Relaxed crystal structures

NbBr4 (C2/m), relaxed in r2SCAN+rVV10:
{"group": "C2/m", "cell": {"a": 12.98, "b": 7.158, "c": 9.26, "beta": 138.16}, "sites": [["Nb", "4g", 0, 0.2161, 0], ["Br", "8j", 0.28, 0.2449, 0.247], ["Br", "4i", 0.0402, 0, 0.2598], ["Br", "4i", 0.034, 0.5, 0.2249]]}

NbI2Br2 (C2/m), relaxed in r2SCAN+rVV10:
{"group": "C2/m", "cell": {"a": 13.846, "b": 7.355, "c": 9.597, "beta": 138.28}, "sites": [["Nb", "4g", 0, 0.2166, 0], ["I", "8j", 0.2844, 0.2482, 0.2456], ["Br", "4i", 0.0472, 0, 0.2565], ["Br", "4i", 0.0407, 0.5, 0.2215]]}

NbI3Br (C2/m), relaxed in r2SCAN+rVV10:
{"group": "I2/m", "cell": {"a": 7.661, "b": 10.265, "c": 8.882, "beta": 88.25}, "sites": [["Nb", "4i", 0.2111, 0, 0.0014], ["I", "4g", 0, 0.2176, 0], ["I", "4h", 0.5, 0.1869, 0], ["I", "4i", 0.2313, 0, 0.3041], ["Br", "4i", 0.2516, 0, 0.7233]]}

NbI3Br (C2), relaxed in r2SCAN+rVV10:
{"group": "C2", "cell": {"a": 13.825, "b": 7.657, "c": 9.717, "beta": 137.47}, "sites": [["Nb", "2a", 0, 0.2113, 0], ["Nb", "2a", 0, 0.7887, 0], ["I", "4c", 0.2832, 0.2435, 0.2459], ["Br", "4c", 0.261, 0.7608, 0.2276], ["I", "4c", 0.0431, 0.0021, 0.2706], ["I", "4c", 0.0357, 0.5009, 0.2313]]}

Nb2I5Br3 (P1), relaxed in r2SCAN+rVV10:
{"group": "P1", "cell": {"a": 7.815, "b": 7.525, "c": 7.587, "alpha": 59.72, "beta": 78.15, "gamma": 62.1}, "sites": [["Nb", "1a", 0, 0.215, 0], ["Nb", "1a", 0.0003, 0.7828, 0.0011], ["I", "1a", 0.3231, 0.9626, 0.2444], ["I", "1a", 0.6739, 0.5222, 0.7591], ["Br", "1a", 0.3001, 0.4965, 0.221], ["Br", "1a", 0.706, 0.0153, 0.772], ["I", "1a", 0.8234, 0.947, 0.2741], ["I", "1a", 0.1831, 0.0514, 0.7265], ["I", "1a", 0.8378, 0.4579, 0.2387], ["Br", "1a", 0.1388, 0.5379, 0.7906]]}

Nb4I13Br3 (P1), relaxed in r2SCAN+rVV10:
{"group": "P1", "cell": {"a": 7.929, "b": 15.349, "c": 7.616, "alpha": 59.97, "beta": 78.31, "gamma": 61.24}, "sites": [["Nb", "1a", 0, 0.1057, 0], ["Nb", "1a", 0.0008, 0.3931, 0.0009], ["Nb", "1a", 0.0012, 0.6047, -0.0003], ["Nb", "1a", 0.0003, 0.8941, -0.0003], ["I", "1a", 0.3207, 0.9838, 0.2468], ["I", "1a", 0.322, 0.4783, 0.2466], ["I", "1a", 0.6804, 0.2628, 0.7518], ["I", "1a", 0.6807, 0.7615, 0.751], ["I", "1a", 0.3207, 0.737, 0.2488], ["Br", "1a", 0.2945, 0.2487, 0.2304], ["Br", "1a", 0.7062, 0.5096, 0.772], ["Br", "1a", 0.7064, 0.0103, 0.7705], ["I", "1a", 0.8198, 0.9788, 0.2688], ["I", "1a", 0.8205, 0.478, 0.2692], ["I", "1a", 0.1836, 0.0216, 0.7332], ["I", "1a", 0.1832, 0.5203, 0.7328], ["I", "1a", 0.841, 0.2324, 0.2298], ["I", "1a", 0.8439, 0.7319, 0.2281], ["I", "1a", 0.1583, 0.268, 0.7701], ["I", "1a", 0.1578, 0.7675, 0.7712]]}
